Relaxed surfaces of Ca3MgO (Pm-3m)

Miller indices refer to the conventional cell with roughly a = 5.0 Å. A slab's termination, or an adsorbate's site, needn't be the most stable one. Unless it was free, the lattice is the bulk crystal's, which may come from another functional.

A (100) slab (6 Ca, 2 Mg and 2 O atoms), relaxed in RPBE with the first 5 atoms held:
10
Lattice="5.0504 0 0 0 5.0504 0 0 0 22.5956" pbc="T T F"
Mg 0 0 6.333
Ca 2.525 2.525 6.304
Ca 2.525 0 8.785
Ca 0 2.525 8.785
O 2.525 2.525 8.785
Mg 0 0 11.355
Ca 2.525 2.525 11.358
O 2.525 2.525 13.703
Ca 2.525 0 13.887
Ca 0 2.525 13.887

A (100) slab (6 Ca, 2 Mg and 2 O atoms), relaxed in RPBE with the first 5 atoms held:
10
Lattice="5.0504 0 0 0 5.0504 0 0 0 22.5956" pbc="T T F"
Ca 2.525 0 6.256
Ca 0 2.525 6.256
O 2.525 2.525 6.437
Mg 0 0 8.785
Ca 2.525 2.525 8.785
Ca 2.525 0 11.349
Ca 0 2.525 11.349
O 2.525 2.525 11.441
Mg 0 0 13.805
Ca 2.525 2.525 13.827

A (100) slab with N added as an adsorbate (6 Ca, 2 Mg, 1 N and 2 O atoms), relaxed in RPBE with the first 5 atoms held:
11
Lattice="5.0504 0 0 0 5.0504 0 0 0 22.5956" pbc="T T F"
Mg 0 0 6.333
Ca 2.525 2.525 6.304
Ca 2.525 0 8.785
Ca 0 2.525 8.785
O 2.525 2.525 8.785
Ca 2.525 2.525 11.349
Mg 0 0 11.558
O 2.525 2.524 13.586
N 0 5.05 13.626
Ca 2.525 0 13.832
Ca 0 2.525 13.832

A (100) slab with N added as an adsorbate (6 Ca, 2 Mg, 1 N and 2 O atoms), relaxed in RPBE with the first 5 atoms held:
11
Lattice="5.0504 0 0 0 5.0504 0 0 0 22.5956" pbc="T T F"
Ca 2.525 0 6.256
Ca 0 2.525 6.256
O 2.525 2.525 6.437
Mg 0 0 8.785
Ca 2.525 2.525 8.785
Ca 0.015 2.525 11.22
O 2.503 2.525 11.254
Ca 2.516 0 11.461
N 2.848 0 13.718
Mg 4.919 0 13.808
Ca 2.595 2.525 13.805

A (221) slab (42 Ca, 14 Mg and 14 O atoms), relaxed in r2SCAN+rVV10:
70
Lattice="6.992 0 0 0 20.9761 0 0 0 26.5563" pbc="T T F"
Ca 0 20.576 7.4
Mg 3.496 19.983 7.521
Ca 1.832 17.031 8.309
Ca 5.16 17.031 8.309
Ca 1.661 6.561 8.628
Ca 5.331 6.561 8.628
Ca 3.496 13.674 8.743
O 0 1.196 8.827
O 3.496 11.616 8.903
Ca 0 3.381 8.985
Mg 0 14.076 8.969
Mg 3.496 3.66 9.127
Ca 1.764 10.794 9.764
Ca 5.228 10.794 9.764
O 3.496 16.624 9.848
Ca 1.773 0.72 10.109
Ca 5.219 0.72 10.109
O 0 5.956 10.089
Mg 0 18.726 10.641
Ca 3.496 18.754 10.824
Mg 3.496 8.052 10.96
Ca 0 8.1 11.142
Ca 1.766 15.735 11.447
Ca 5.226 15.735 11.447
O 3.496 0.068 11.73
O 0 10.396 11.678
Ca 1.756 5.172 11.783
Ca 5.236 5.172 11.783
Mg 3.496 12.816 12.198
Ca 0 12.74 12.265
Mg 0 2.362 12.578
Ca 3.496 2.337 12.66
O 0 15.181 13.114
Ca 1.748 9.905 13.278
Ca 5.244 9.905 13.278
Ca 1.748 20.393 13.278
Ca 5.244 20.393 13.278
O 3.496 4.63 13.443
Ca 0 17.474 13.896
Mg 3.496 17.448 13.979
Ca 3.496 7.071 14.291
Mg 0 6.994 14.359
Ca 1.74 14.638 14.773
Ca 5.252 14.638 14.773
O 0 19.742 14.827
O 3.496 9.415 14.878
Ca 1.73 4.075 15.109
Ca 5.262 4.075 15.109
Ca 3.496 11.711 15.414
Mg 0 11.759 15.596
Ca 0 1.057 15.733
Mg 3.496 1.084 15.916
Ca 1.723 19.09 16.447
Ca 5.269 19.09 16.447
O 3.496 13.854 16.467
O 0 3.186 16.708
Ca 1.732 9.016 16.792
Ca 5.26 9.016 16.792
Mg 0 16.15 17.429
Mg 3.496 5.734 17.587
Ca 3.496 16.43 17.571
O 0 8.195 17.653
O 3.496 18.615 17.729
Ca 0 6.137 17.814
Ca 1.835 13.25 17.929
Ca 5.157 13.25 17.929
Ca 1.664 2.78 18.247
Ca 5.328 2.78 18.247
Mg 0 20.804 19.036
Ca 3.496 20.211 19.156

A (221) slab (21 Ca, 7 Mg and 7 O atoms), relaxed in r2SCAN+rVV10 with the first 15 atoms held:
35
Lattice="6.992 0 0 3.496 10.488 0 0 0 25.7322" pbc="T T F"
Ca 1.748 0.583 10.806
Ca 5.244 0.583 10.806
O 6.992 5.827 10.806
Mg 3.496 8.157 11.63
Ca 6.992 8.157 11.63
O 3.496 0 12.454
Ca 1.748 5.244 12.454
Ca 5.244 5.244 12.454
Ca 3.496 2.331 13.278
Mg 6.992 2.331 13.278
O 3.496 4.661 14.102
Ca 5.244 9.905 14.102
Ca 8.74 9.905 14.102
Ca 3.496 6.992 14.926
Mg 6.992 6.992 14.926
Ca 1.664 1.961 7.685
Ca 5.328 1.961 7.685
Ca 3.496 9.226 8.106
O 3.496 7.157 8.173
Mg 6.992 9.541 8.249
Ca 5.229 6.327 9.015
Ca 8.755 6.327 9.015
O 6.992 1.401 9.147
Mg 3.496 3.491 10.028
Ca 6.992 3.548 10.19
Ca 1.773 4.093 15.707
Ca 5.219 4.093 15.707
O 3.496 9.157 15.808
Mg 3.496 1.108 16.671
Ca 6.992 1.419 16.815
O 6.992 3.596 16.986
Ca 5.176 8.694 17.339
Ca 8.808 8.694 17.339
Mg 3.496 5.81 18.271
Ca 6.992 5.188 18.416

A (311) slab (42 Ca, 14 Mg and 14 O atoms), relaxed in r2SCAN+rVV10:
70
Lattice="12.1105 0 0 -4.0368 13.3887 0 0 0 25.4549" pbc="T T F"
O 5.4 12.586 7.933
Ca 4.803 10.594 8.135
Ca 7.848 0.534 8.168
Mg 2.029 0.621 8.242
Ca 5.684 7.363 8.222
Ca 6.8 3.714 8.263
Ca 0.897 3.914 8.333
Mg -0.101 7.264 8.265
Ca -1.121 10.622 8.331
O 6.013 1.853 9.203
O 3.988 8.469 9.153
Ca 6.969 13.044 9.271
Mg 9.981 3.078 9.625
Mg 7.984 9.653 9.615
Ca 2.924 6.411 9.74
Ca 1.972 9.653 9.703
Ca 0.933 13.126 9.734
Ca 3.971 2.977 9.768
Ca 9.104 6.427 9.828
O 1.942 4.242 10.43
O -0.082 10.923 10.409
Mg 6.038 5.487 11.123
Ca 0.95 2.072 11.24
Ca 5.019 8.833 11.233
Mg 3.983 12.144 11.163
Ca -2.111 12.181 11.227
Ca 7.053 2.111 11.264
Ca -0.018 5.452 11.27
Ca -1.038 8.845 11.26
O 10.068 6.689 11.973
O 0.042 0.006 12.089
Ca 10.13 1.162 12.636
Mg 4.032 1.205 12.731
Ca 3.028 4.564 12.727
Ca 9.083 4.564 12.727
Mg 2.023 7.924 12.724
Ca 1.009 11.259 12.727
Ca 7.064 11.259 12.727
Ca 8.036 7.967 12.819
O 6.013 9.122 13.366
O 8.098 2.44 13.482
Ca 1.037 0.296 14.222
Ca 7.094 0.284 14.195
Ca 6.073 3.676 14.185
Ca -0.998 7.018 14.191
Ca 5.105 7.057 14.215
Ca 4.129 10.337 14.228
Mg 0.017 3.642 14.332
Mg -1.965 10.373 14.292
O 4.113 4.886 15.025
O 2.101 11.594 15.046
Ca 9.062 2.702 15.627
Ca 3.131 2.718 15.715
Ca 2.085 6.151 15.687
Ca 1.085 9.391 15.721
Mg 8.185 6.05 15.83
Ca 0.046 12.865 15.752
Mg 6.145 12.864 15.84
Ca 7.16 9.473 16.184
O 2.067 0.659 16.302
O 0.042 7.275 16.251
Ca 5.159 5.214 17.122
Ca 3.139 11.895 17.124
Ca 0.372 1.765 17.233
Mg 6.156 1.865 17.19
Ca -0.745 5.415 17.192
Mg 4.026 8.507 17.213
Ca -1.793 8.594 17.287
Ca -2.785 11.924 17.32
O 8.729 9.932 17.522
